Relaxed structures from a DFT study of an O vacancy near the interface of HfO2/SiO2 on Si0.75Ge0.25(001) strained to Si

They can include metastable forms and reference structures, such as a clean host or a free molecule. Learned potentials proposed many of the starting structures, and made any amorphous part.

A periodic cell (Ge22H4Hf33O129Si100, charge +1, net moment 1 μB), relaxed in r2SCAN:
288
Lattice="10.8885 0 0 0 10.8885 0 1.0626 -0.3853 38.1647" pbc="T T T"
O 2.808 2.779 0.076
O 8.276 8.15 0.121
Si 4.026 3.862 0.22
Si 9.456 9.27 0.197
Si 1.57 1.75 0.326
Si 1.978 7.06 0.292
Si 4.037 9.398 0.288
Si 7.185 6.981 0.398
Si 7.483 1.805 0.481
Si 9.117 3.581 0.485
Si 0.218 8.141 1.504
Ge 2.798 0.067 1.555
Si 8.492 0.059 1.639
Si 5.652 2.776 1.607
Si 3.049 5.513 1.643
Ge 5.56 8.183 1.629
Ge 8.28 5.399 1.741
Ge 10.927 2.761 1.764
Si 4.262 1.393 2.949
Ge 1.523 4.227 3.002
Si 9.776 6.807 2.974
Si 1.483 9.537 2.98
Ge 6.985 9.628 2.972
Si 6.881 4.106 3.137
Si 4.302 6.822 3.121
Si 9.73 1.312 3.187
Si 5.58 0.061 4.385
Si 8.306 2.738 4.444
Ge 2.898 2.758 4.37
Si 0.169 5.528 4.448
Si 2.876 8.222 4.384
Ge 8.368 8.181 4.36
Si 0.222 -0.025 4.485
Si 5.619 5.49 4.525
Si 1.549 1.396 5.821
Si 6.928 1.398 5.775
Si 4.221 4.13 5.802
Si 9.692 4.129 5.799
Si 1.524 6.883 5.776
Si 7.003 6.857 5.839
Si 9.699 9.546 5.793
Si 4.244 9.579 5.787
Ge 8.316 0.039 7.153
Si 2.925 0.076 7.194
Ge 5.559 2.742 7.182
Si 11.057 2.767 7.177
Ge 2.869 5.512 7.176
Si 8.37 5.511 7.201
Si 5.618 8.227 7.182
Ge 11.027 8.181 7.201
Si 9.692 1.408 8.546
Si 4.228 1.407 8.642
Si 1.501 4.145 8.567
Ge 6.952 4.156 8.566
Si 9.676 6.845 8.644
Si 4.268 6.86 8.562
Ge 1.519 9.613 8.578
Si 6.96 9.583 8.579
Si 5.644 0.06 9.975
Si 10.987 0.058 9.953
Ge 8.317 2.737 9.974
Si 2.862 2.833 9.961
Si 5.577 5.51 9.963
Si 11.066 5.487 9.979
Ge 2.917 8.216 9.982
Si 8.313 8.261 9.979
Si 1.45 1.456 11.234
Si 9.679 4.138 11.306
Si 6.923 6.896 11.29
Si 4.312 9.6 11.333
Si 6.963 1.382 11.431
Si 4.243 4.167 11.385
Si 1.518 6.858 11.367
Si 9.642 9.629 11.413
Ge 2.902 0.159 12.555
Ge 8.324 5.556 12.636
Ge 10.93 2.697 12.703
Si 11.053 8.251 12.711
Si 5.602 2.773 12.762
Si 2.916 5.576 12.759
Ge 5.619 8.214 12.795
Si 8.291 0.066 12.901
Si 1.568 9.678 13.935
Ge 1.5 4.127 13.966
Si 4.244 1.39 14.112
Si 6.961 4.202 14.053
Si 9.688 6.903 14.073
Si 9.597 1.427 14.338
Si 4.173 6.944 14.266
Ge 6.97 9.562 14.379
Si 2.618 2.565 15.291
Si 10.861 5.309 15.284
Si 0.488 0.267 15.393
Si 5.86 5.764 15.408
Si 3.205 8.834 15.389
Si 5.004 10.472 15.436
Si 8.506 3.229 15.527
Si 8.204 7.873 15.627
O 1.544 1.446 15.82
O 9.733 4.256 15.923
O 7.012 6.793 15.968
H 0.746 5.971 16.358
O 3.095 3.333 16.649
H 5.241 0.007 16.849
O 5.36 5.03 16.809
O 11.183 10.329 16.802
O 2.458 8.695 16.878
O 7.645 3.018 16.952
O 8.931 8.118 17.091
Si 1.296 9.449 17.742
Si 2.599 3.445 18.173
O 1.068 4.011 18.232
O 10.08 5.991 18.211
Si 9.809 7.585 18.347
Si 5.115 5.14 18.378
Si 7.774 3.178 18.545
O 11.227 8.349 18.453
O 3.736 4.44 18.845
O 2.778 2.024 18.891
O 9.292 3.596 18.871
Si 10.595 4.615 18.893
O 2.044 10.353 18.858
O 6.569 4.417 19.155
O 7.255 1.861 19.291
O 8.964 7.811 19.737
Si 2.149 0.814 19.757
O 0.632 1.31 20.083
O 6.668 10.224 20.12
Si 7.495 0.716 20.441
O 10.908 4.868 20.439
O 9.11 0.461 20.481
Si 6.566 4.883 20.919
O 2.997 0.566 21.098
Si 10.413 1.074 21.207
O 6.461 6.469 21.209
Si 9.18 7.966 21.33
Hf 5.996 8.823 21.338
O 7.958 4.276 21.371
O 5.273 4.067 21.461
O 3.277 5.727 21.738
O 10.306 8.945 21.765
O 7.098 1.255 21.888
O 4.193 8.178 21.913
Hf 9.883 4.468 22.027
O 10.131 2.441 22.099
O 9.318 6.538 22.134
O 7.79 8.464 22.131
O 1.587 7.723 22.204
O 2.878 3.113 22.328
Si 3.91 4.341 22.289
Si 3.037 7.164 22.434
O 10.997 0.25 22.477
O 5.442 10.229 22.693
Hf 3.227 1.036 23.024
Hf 0.722 9.214 23.243
O 11.403 4.845 23.326
Hf 7.622 6.608 23.408
O 2.632 9.927 23.454
Hf 6.577 0.805 23.747
O 4.967 1.961 23.773
O 6.52 4.991 23.849
O 1.616 1.779 23.892
O 3.88 4.615 23.933
O 5.899 7.551 24.046
Hf 10.47 1.502 24.136
O 8.934 4.813 24.07
O 3.363 7.193 24.114
O 8.436 1.918 24.178
Hf 4.473 9.147 24.23
Hf 1.926 3.783 24.347
O 11.489 7.768 24.748
Hf 10.463 5.975 24.916
O 8.732 7.36 24.895
O 10.691 10.549 24.873
O 6.234 10.05 25.039
Hf 7.544 3.568 25.077
Hf 5.076 5.892 25.066
O 3.762 0.357 25.24
O 11.046 3.064 25.405
O 1.419 5.441 25.657
O 6.61 1.592 25.753
O 5.649 4.007 25.936
O 2.78 2.976 26.045
Hf 4.638 2.187 26.138
Hf 2.181 7.289 26.1
O 3.745 8.712 26.124
O 6.716 6.21 26.417
O 3.797 5.986 26.613
O 8.629 9.671 26.648
O 9.811 5.954 26.771
Hf 8.305 7.512 26.927
Hf 10.527 10.378 26.923
Hf 6.813 10.536 26.918
O 1.494 0.734 26.999
O 8.031 3.683 26.984
O 1.274 9.057 26.983
Hf 3.036 10.394 27.022
O 9.961 1.418 27.134
Hf 0.977 2.668 27.304
O 4.802 0.587 27.545
O 6.52 8.695 27.725
Hf 6.508 4.776 27.932
O 5.066 3.169 28.172
O 1.947 6.889 28.187
O 9.943 7.874 28.215
O 10.42 3.866 28.342
O 7.374 0.975 28.359
Hf 8.898 2.434 28.498
O 2.337 3.718 28.452
Hf 3.295 5.487 28.604
O 7.992 6.07 28.646
Hf 9.932 5.792 28.926
O 5.217 6.184 28.962
O 2.773 9.642 28.993
O 10.627 10.295 29.003
Hf 0.813 8.466 29.123
Hf 5.689 1.646 29.386
O 0.954 1.822 29.475
O 7.294 3.386 29.511
Hf 5.777 8.158 29.537
O 5.463 10.361 29.871
O 3.765 1.411 30.017
Hf 2.398 2.889 30.349
O 11.103 6.865 30.253
O 9.308 1.851 30.396
O 2.973 5.026 30.505
O 7.378 8.069 30.531
Hf 3.617 10.263 30.648
Hf 10.913 0.449 30.725
O 9.535 4.631 30.867
O 4.383 8.34 30.988
O 0.908 9.309 31.025
O 5.843 2.474 31.364
Hf 7.927 3.203 31.518
O 1.969 0.805 31.73
O 1.061 3.647 31.754
Si 10.582 4.452 32.083
Si 7.719 8.329 32.092
O 3.492 3.302 32.23
O 7.079 4.883 32.207
O 9.182 7.769 32.346
Hf 11.175 7.812 32.298
O 9.888 0.06 32.409
O 2.396 7.15 32.4
O 7.486 9.886 32.426
Hf 2.519 5.123 32.601
O 7.797 1.646 32.722
Si 4.843 2.546 32.661
O 11.241 5.753 32.762
O 3.235 9.778 32.807
O 6.498 7.537 32.918
Si 8.409 0.196 33.048
O 4.29 1.054 33.026
Si 2.774 0.421 33.121
O 4.726 5.88 33.076
Hf 4.063 7.884 33.105
O 9.758 3.531 33.174
Si 6.376 5.876 33.238
O 5.446 3.278 33.988
O 11.191 8.681 34.074
O 1.945 0.723 34.438
O 2.442 5.146 34.559
O 7.185 5.774 34.648
O 8.244 0.025 34.67
Si 9.977 3.385 34.843
O 3.417 7.553 34.95
O 11.503 2.828 35.173
O 8.777 2.461 35.368
O 9.639 4.865 35.384
O 9.255 7.422 35.377
O 3.483 2.498 35.457
Si 5.108 2.761 35.521
Si 10.749 8.098 35.51
O 6.185 1.527 35.65
Si 1.954 1.91 35.561
Si 8.49 6.01 35.604
Si 2.434 6.397 35.587
Si 7.797 1.199 35.692
O 11.816 6.932 35.853
O 5.43 3.758 36.772
O 10.806 9.171 36.758
O 1.846 1.239 37.031
O 2.839 5.845 37.062
O 7.88 5.944 37.107
O 8.126 0.752 37.199
H 5.752 9.595 37.249
H 10.679 3.625 37.328
O 3.982 7.92 37.966

A periodic cell (Ge22H4Hf33O129Si100, charge +1, net moment 1 μB), relaxed in r2SCAN:
288
Lattice="10.8885 0 0 0 10.8885 0 1.0626 -0.3853 38.1647" pbc="T T T"
O 2.81 2.798 0.083
O 8.276 8.171 0.126
Si 4.028 3.881 0.225
Si 9.457 9.29 0.203
Si 1.57 1.772 0.331
Si 1.978 7.079 0.298
Si 4.037 9.418 0.294
Si 7.184 7.003 0.401
Si 7.483 1.825 0.492
Si 9.116 3.601 0.493
Si 0.217 8.159 1.509
Ge 2.797 0.086 1.559
Si 8.492 0.077 1.645
Si 5.65 2.795 1.615
Si 3.048 5.531 1.647
Ge 5.559 8.202 1.634
Ge 8.276 5.419 1.745
Ge 10.927 2.78 1.771
Si 4.26 1.41 2.954
Ge 1.523 4.245 3.006
Si 9.774 6.824 2.978
Si 1.482 9.555 2.984
Ge 6.984 9.646 2.977
Si 6.88 4.125 3.142
Si 4.301 6.84 3.125
Si 9.729 1.33 3.192
Si 5.577 0.077 4.389
Ge 2.896 2.773 4.374
Si 8.304 2.755 4.447
Si 2.874 8.237 4.387
Ge 8.365 8.197 4.364
Si 0.221 -0.009 4.489
Si 0.166 5.544 4.451
Si 5.616 5.506 4.53
Si 1.547 1.41 5.825
Si 6.926 1.413 5.777
Si 4.218 4.145 5.806
Si 9.69 4.144 5.803
Si 1.522 6.898 5.778
Si 7 6.872 5.843
Si 4.241 9.593 5.79
Si 9.697 9.56 5.796
Si 2.921 0.089 7.197
Ge 8.312 0.053 7.155
Ge 5.555 2.756 7.184
Si 11.053 2.779 7.18
Ge 2.865 5.526 7.179
Si 8.366 5.524 7.204
Si 5.614 8.24 7.185
Ge 11.024 8.194 7.203
Si 9.688 1.421 8.549
Si 4.225 1.419 8.643
Si 1.497 4.158 8.568
Ge 6.948 4.169 8.568
Si 4.264 6.872 8.565
Si 9.673 6.857 8.645
Ge 1.515 9.625 8.581
Si 6.956 9.595 8.58
Si 5.64 0.07 9.975
Si 10.981 0.068 9.955
Ge 8.31 2.747 9.976
Si 2.857 2.843 9.961
Si 5.572 5.52 9.966
Si 11.06 5.497 9.98
Ge 2.911 8.226 9.985
Si 8.308 8.271 9.979
Si 1.446 1.466 11.233
Si 9.673 4.149 11.307
Si 6.919 6.905 11.292
Si 4.31 9.609 11.334
Si 6.957 1.391 11.433
Si 4.237 4.174 11.386
Si 1.512 6.867 11.368
Si 9.636 9.637 11.414
Ge 2.899 0.169 12.551
Ge 8.318 5.565 12.639
Ge 10.923 2.705 12.7
Si 11.044 8.259 12.712
Si 5.595 2.78 12.764
Si 2.908 5.581 12.758
Ge 5.614 8.221 12.797
Si 8.283 0.072 12.902
Si 1.564 9.686 13.926
Ge 1.49 4.134 13.966
Si 4.237 1.395 14.114
Si 6.955 4.207 14.053
Si 9.681 6.912 14.079
Si 9.592 1.433 14.334
Si 4.168 6.945 14.263
Ge 6.963 9.569 14.384
Si 2.606 2.569 15.289
Si 10.853 5.314 15.287
Si 0.482 0.27 15.385
Si 5.853 5.765 15.41
Si 3.196 8.832 15.378
Si 4.993 10.473 15.438
Si 8.5 3.23 15.524
Si 8.194 7.877 15.633
O 1.536 1.448 15.825
O 9.724 4.26 15.923
O 7.001 6.798 15.969
H 0.736 5.972 16.365
O 3.083 3.348 16.642
O 5.36 5.029 16.814
O 11.167 10.318 16.786
H 5.225 0.006 16.852
O 7.64 3.011 16.949
O 2.438 8.674 16.86
O 8.915 8.113 17.103
Si 1.28 9.434 17.722
Si 2.592 3.448 18.168
O 1.063 4.013 18.24
O 10.066 5.983 18.221
Si 5.116 5.128 18.384
Si 9.797 7.576 18.354
O 11.215 8.342 18.449
Si 7.773 3.158 18.542
O 3.735 4.431 18.848
O 2.037 10.344 18.826
O 2.769 2.017 18.868
O 9.289 3.581 18.87
Si 10.585 4.607 18.902
O 6.566 4.391 19.16
O 7.264 1.83 19.277
Si 2.141 0.801 19.723
O 8.96 7.802 19.749
O 0.628 1.293 20.07
O 6.677 10.191 20.117
Si 7.502 0.686 20.428
O 10.893 4.855 20.449
O 9.116 0.432 20.487
Si 6.566 4.855 20.925
O 3 0.542 21.056
Si 10.422 1.051 21.205
O 6.458 6.441 21.216
Si 9.174 7.943 21.344
Hf 5.998 8.784 21.333
O 7.956 4.246 21.378
O 5.279 4.036 21.475
O 3.285 5.698 21.762
O 10.3 8.918 21.789
O 7.097 1.238 21.87
O 4.194 8.149 21.916
Hf 9.875 4.444 22.041
O 10.14 2.418 22.096
O 9.309 6.511 22.14
O 7.785 8.437 22.145
O 1.584 7.68 22.226
O 2.877 3.085 22.314
Si 3.913 4.308 22.299
O 11.021 0.228 22.471
Si 3.041 7.138 22.453
O 5.465 10.191 22.693
Hf 3.199 0.992 22.977
O 11.403 4.834 23.328
Hf 0.724 9.183 23.258
Hf 7.627 6.582 23.434
O 2.634 9.894 23.415
Hf 6.614 0.773 23.727
O 4.957 1.909 23.751
O 1.625 1.759 23.889
O 6.527 4.951 23.885
O 3.891 4.558 23.951
Hf 10.479 1.475 24.137
O 8.939 4.81 24.087
O 3.379 7.166 24.128
O 5.906 7.526 24.065
O 8.455 1.9 24.171
Hf 4.478 9.126 24.237
Hf 1.908 3.772 24.35
O 11.506 7.762 24.779
Hf 10.476 5.976 24.924
O 8.745 7.37 24.897
O 10.698 10.526 24.878
Hf 7.553 3.548 25.122
Hf 5.086 5.859 25.085
O 6.229 10.057 25.052
O 3.743 0.304 25.187
O 11.044 3.04 25.404
O 6.625 1.596 25.711
O 1.427 5.425 25.659
Hf 4.595 2.14 25.91
O 5.64 3.96 25.999
O 2.772 2.963 26.052
Hf 2.208 7.267 26.146
O 3.757 8.72 26.137
O 6.732 6.219 26.422
O 3.818 5.977 26.619
O 8.627 9.712 26.648
O 9.812 5.951 26.772
Hf 8.32 7.536 26.928
Hf 10.546 10.362 26.942
Hf 6.834 10.576 26.924
O 1.487 0.726 26.984
O 8.03 3.702 27.017
O 1.313 9.061 26.998
Hf 3.041 10.412 27.033
O 9.953 1.402 27.157
Hf 0.968 2.664 27.322
O 4.735 0.787 27.494
O 6.534 8.739 27.709
Hf 6.54 4.857 27.999
O 2.009 6.87 28.207
O 9.998 7.905 28.162
O 7.303 1.067 28.344
O 10.411 3.869 28.344
Hf 8.902 2.442 28.515
O 4.954 3.562 28.498
O 2.276 3.738 28.464
Hf 3.406 5.421 28.623
O 8.033 6.136 28.669
Hf 9.966 5.807 28.917
O 5.259 6.31 28.975
O 2.797 9.679 28.998
O 10.652 10.29 29.012
Hf 0.865 8.463 29.123
Hf 5.634 1.82 29.356
O 0.949 1.823 29.477
O 7.328 3.43 29.528
Hf 5.788 8.257 29.542
O 5.442 10.429 29.803
O 3.758 1.464 30.029
O 11.105 6.888 30.248
O 9.308 1.847 30.407
Hf 2.378 2.922 30.355
O 2.958 5.058 30.512
O 7.402 8.151 30.52
Hf 10.923 0.449 30.732
Hf 3.634 10.316 30.656
O 9.554 4.645 30.87
O 4.416 8.418 31.021
O 0.939 9.322 31.026
O 5.863 2.488 31.373
Hf 7.947 3.216 31.536
O 1.966 0.831 31.735
O 1.068 3.666 31.781
Si 10.591 4.48 32.095
Si 7.731 8.363 32.09
O 3.509 3.337 32.222
O 7.087 4.897 32.212
O 9.193 7.799 32.342
Hf 11.185 7.841 32.302
O 9.897 0.062 32.417
O 2.411 7.179 32.4
O 7.486 9.912 32.456
Hf 2.535 5.153 32.606
O 7.818 1.669 32.749
Si 4.85 2.57 32.66
O 11.251 5.786 32.764
O 3.228 9.807 32.827
O 6.512 7.555 32.901
O 4.287 1.08 33.017
Si 8.423 0.214 33.066
Si 2.769 0.448 33.128
O 4.733 5.909 33.078
Hf 4.07 7.919 33.112
O 9.759 3.565 33.186
Si 6.384 5.901 33.234
O 5.449 3.297 33.991
O 11.199 8.704 34.08
O 1.941 0.757 34.443
O 2.448 5.172 34.565
O 7.189 5.804 34.647
O 8.266 0.047 34.689
Si 9.979 3.415 34.856
O 3.422 7.579 34.958
O 11.507 2.862 35.184
O 8.782 2.49 35.384
O 9.641 4.895 35.395
O 9.258 7.45 35.381
O 3.488 2.521 35.463
Si 5.114 2.78 35.524
Si 10.755 8.122 35.516
Si 1.956 1.94 35.569
Si 8.491 6.039 35.607
Si 2.439 6.423 35.592
Si 7.805 1.223 35.702
O 6.192 1.547 35.651
O 11.82 6.956 35.86
O 5.436 3.776 36.778
O 10.809 9.194 36.765
O 1.847 1.265 37.036
O 2.842 5.865 37.068
O 7.876 5.973 37.108
O 8.125 0.775 37.21
H 10.676 3.644 37.336
H 5.752 9.613 37.254
O 3.982 7.94 37.974

A periodic cell (Ge22H4Hf33O129Si100, charge +1, net moment 1 μB), relaxed in r2SCAN:
288
Lattice="10.8885 0 0 0 10.8885 0 1.0626 -0.3853 38.1647" pbc="T T T"
O 2.845 2.76 0.105
Si 4.05 3.858 0.214
O 8.315 8.131 0.154
Si 9.48 9.267 0.191
Si 1.592 1.745 0.316
Si 2.002 7.048 0.276
Si 4.078 9.384 0.272
Si 7.209 6.973 0.392
Si 7.505 1.795 0.47
Si 9.149 3.565 0.474
Ge 2.829 0.048 1.542
Si 0.251 8.131 1.495
Si 8.515 0.047 1.634
Si 5.683 2.767 1.605
Si 3.069 5.499 1.639
Ge 5.592 8.172 1.636
Ge 8.308 5.377 1.733
Ge 0.064 2.746 1.771
Si 4.298 1.367 2.927
Si 9.814 6.78 2.948
Ge 1.559 4.202 2.989
Si 1.521 9.512 2.966
Ge 7.023 9.606 2.963
Si 6.918 4.081 3.13
Si 4.334 6.796 3.108
Si 9.763 1.284 3.177
Si 5.613 0.032 4.379
Ge 2.935 2.724 4.363
Si 8.343 2.705 4.434
Si 0.197 5.494 4.439
Ge 8.407 8.147 4.351
Si 2.911 8.191 4.374
Si 5.652 5.459 4.514
Si 0.259 10.831 4.471
Si 1.589 1.353 5.802
Si 6.973 1.356 5.755
Si 4.264 4.09 5.783
Si 9.733 4.084 5.782
Si 1.566 6.839 5.753
Si 7.044 6.816 5.82
Si 4.285 9.537 5.769
Si 9.745 9.505 5.773
Ge 8.355 -0.012 7.142
Si 2.965 0.027 7.176
Si 0.21 2.718 7.163
Ge 5.605 2.697 7.165
Ge 2.909 5.464 7.166
Si 8.409 5.46 7.182
Ge 11.068 8.132 7.184
Si 5.659 8.18 7.167
Si 9.738 1.352 8.524
Si 1.549 4.085 8.546
Ge 6.997 4.104 8.543
Si 4.318 6.805 8.543
Ge 1.57 9.551 8.55
Si 4.284 1.347 8.608
Si 9.723 6.783 8.612
Si 7.008 9.52 8.56
Si 11.033 -0.015 9.929
Si 2.93 2.771 9.925
Si 5.687 -0.007 9.952
Ge 8.356 2.676 9.958
Si 11.112 5.426 9.954
Si 5.627 5.451 9.956
Ge 2.963 8.155 9.971
Si 8.358 8.18 9.953
Si 1.535 1.372 11.167
Si 9.722 4.083 11.269
Si 1.57 6.785 11.342
Si 6.978 6.825 11.282
Si 4.372 9.524 11.317
Si 7.003 1.309 11.4
Si 4.298 4.095 11.364
Si 9.694 9.531 11.373
Ge 2.956 0.082 12.542
Ge 11.015 2.616 12.601
Ge 8.371 5.479 12.648
Si 5.655 2.7 12.747
Si 2.975 5.508 12.736
Si 11.101 8.161 12.695
Si 8.331 -0.044 12.834
Ge 5.668 8.134 12.8
Ge 1.54 4.047 13.888
Si 1.646 9.564 13.903
Si 7.026 4.095 14.047
Si 4.291 1.318 14.097
Si 9.747 6.825 14.08
Si 9.722 1.292 14.161
Si 4.237 6.841 14.269
Ge 7.025 9.491 14.366
Si 2.629 2.494 15.246
Si 0.544 0.144 15.341
Si 10.91 5.186 15.256
Si 8.639 2.998 15.369
Si 5.913 5.641 15.442
Si 3.259 8.739 15.395
Si 5.054 10.4 15.425
Si 8.253 7.799 15.638
O 1.571 1.35 15.739
O 9.796 4.088 15.815
O 7.066 6.712 15.884
H 0.806 5.793 16.349
O 3.04 3.317 16.571
O 7.884 2.427 16.698
O 11.201 10.222 16.745
H 5.303 -0.058 16.83
O 5.406 5 16.837
O 2.483 8.633 16.86
O 8.913 8.039 17.117
Si 1.279 9.333 17.729
Si 2.66 3.331 18.148
O 10.062 5.875 18.141
Si 7.672 2.925 18.25
O 1.132 3.961 18.297
Si 5.59 4.336 18.308
Si 9.793 7.455 18.368
O 11.222 8.208 18.391
O 2.677 1.821 18.695
O 9.194 3.48 18.656
O 4.025 4.006 18.775
Si 10.521 4.461 18.825
O 1.949 10.217 18.897
O 7.265 1.651 19.161
O 6.098 5.426 19.408
Si 2.063 0.734 19.706
O 8.99 7.701 19.777
O 0.572 1.283 20.061
O 6.634 10.134 20.132
Si 7.471 0.63 20.402
O 10.728 4.74 20.388
O 9.082 0.37 20.501
O 2.935 0.581 21.048
Si 6.41 5.178 20.981
Si 10.355 1.063 21.197
O 7.841 4.529 21.319
Si 9.199 7.997 21.367
Hf 5.994 8.837 21.461
O 5.283 4.17 21.6
O 6.377 6.679 21.615
O 10.375 8.97 21.675
O 7.064 1.244 21.828
O 3.253 5.771 21.809
Hf 9.736 4.481 22.013
O 4.146 8.249 22.027
O 10.028 2.443 22.058
O 9.335 6.604 22.243
O 7.857 8.588 22.185
O 2.855 3.153 22.329
O 1.546 7.711 22.287
Si 3.887 4.382 22.353
O 10.957 0.279 22.485
Si 3.01 7.2 22.513
O 5.382 10.3 22.734
Hf 3.153 1.048 22.962
O 11.306 4.843 23.31
Hf 0.677 9.242 23.255
O 2.562 9.968 23.439
Hf 7.578 6.651 23.471
Hf 6.572 0.862 23.712
O 4.904 1.982 23.758
O 1.57 1.817 23.867
O 3.832 4.623 24.007
O 6.47 5.03 23.969
Hf 10.42 1.541 24.114
O 8.864 4.873 24.11
O 8.399 1.993 24.168
O 3.339 7.224 24.19
O 5.876 7.629 24.173
Hf 1.843 3.833 24.332
Hf 4.426 9.203 24.273
O 11.455 7.838 24.797
Hf 10.424 6.046 24.893
O 8.713 7.457 24.938
O 10.632 10.604 24.887
Hf 5.038 5.941 25.134
O 6.206 10.151 25.053
O 3.704 0.35 25.202
Hf 7.499 3.621 25.163
O 10.996 3.081 25.409
O 1.372 5.489 25.631
O 6.578 1.676 25.717
Hf 4.542 2.21 25.892
O 2.711 3.012 26.05
O 5.583 4.025 26.074
Hf 2.148 7.325 26.154
O 3.709 8.78 26.176
O 6.688 6.28 26.478
O 3.754 6.035 26.656
O 8.593 9.771 26.675
O 9.779 6.003 26.765
Hf 6.806 -0.247 26.918
Hf 8.286 7.59 26.937
Hf 10.512 10.423 26.937
O 1.446 0.78 27.002
O 1.269 9.12 27.017
O 7.988 3.761 27.058
Hf 3.009 10.477 27.051
O 9.915 1.457 27.181
Hf 0.926 2.718 27.305
O 4.685 0.878 27.507
O 6.489 8.809 27.714
Hf 6.498 4.915 28.04
O 1.933 6.906 28.22
O 9.961 7.946 28.179
O 7.26 1.127 28.351
O 10.379 3.915 28.356
Hf 8.866 2.496 28.526
O 2.232 3.789 28.468
O 4.897 3.649 28.585
Hf 3.362 5.475 28.635
O 8.01 6.17 28.702
Hf 9.942 5.856 28.902
O 5.21 6.378 29.001
O 2.761 9.717 29.011
O 10.612 10.336 29.024
Hf 0.823 8.512 29.125
Hf 5.59 1.873 29.355
O 0.915 1.867 29.502
Hf 5.758 8.317 29.541
O 7.286 3.466 29.556
O 5.398 10.471 29.811
O 3.721 1.5 30.052
Hf 2.351 2.965 30.346
O 11.057 6.937 30.27
O 9.266 1.879 30.425
O 2.899 5.11 30.528
O 7.372 8.193 30.523
Hf 10.89 0.489 30.732
Hf 3.594 10.352 30.664
O 9.524 4.661 30.894
O 4.391 8.459 31.042
O 0.916 9.359 31.036
O 5.844 2.496 31.392
Hf 7.919 3.237 31.54
O 1.939 0.853 31.756
O 1.048 3.687 31.801
Si 10.568 4.499 32.106
Si 7.699 8.402 32.09
O 3.494 3.377 32.222
O 7.066 4.922 32.227
Hf 11.152 7.864 32.281
O 9.873 0.086 32.427
O 2.381 7.209 32.413
O 9.161 7.845 32.366
O 7.447 9.951 32.458
Hf 2.503 5.181 32.597
Si 4.823 2.596 32.662
O 7.801 1.706 32.791
O 11.222 5.81 32.776
O 6.49 7.587 32.911
O 3.207 9.833 32.854
Si 8.399 0.241 33.065
Si 2.741 0.47 33.139
O 4.252 1.118 33.052
O 4.713 5.937 33.09
Hf 4.045 7.947 33.103
O 9.754 3.578 33.211
Si 6.362 5.934 33.234
O 5.431 3.316 33.999
O 11.197 8.707 34.087
O 1.918 0.773 34.462
O 2.425 5.174 34.568
O 8.257 0.05 34.693
O 7.173 5.831 34.654
Si 9.971 3.424 34.864
O 3.408 7.592 34.973
O 11.497 2.878 35.219
O 8.786 2.494 35.423
O 9.629 4.899 35.422
O 9.253 7.457 35.406
O 3.48 2.534 35.497
Si 5.106 2.787 35.517
Si 10.755 8.12 35.509
Si 1.946 1.956 35.574
Si 8.48 6.047 35.6
Si 2.431 6.427 35.581
Si 7.798 1.226 35.695
O 6.186 1.558 35.666
O 11.817 6.962 35.894
O 5.439 3.777 36.782
O 10.807 9.196 36.768
O 1.848 1.265 37.045
O 2.845 5.846 37.056
O 7.866 5.97 37.11
O 8.114 0.751 37.206
H 5.797 9.573 37.236
H 10.729 3.633 37.336
O 4.029 7.897 37.977
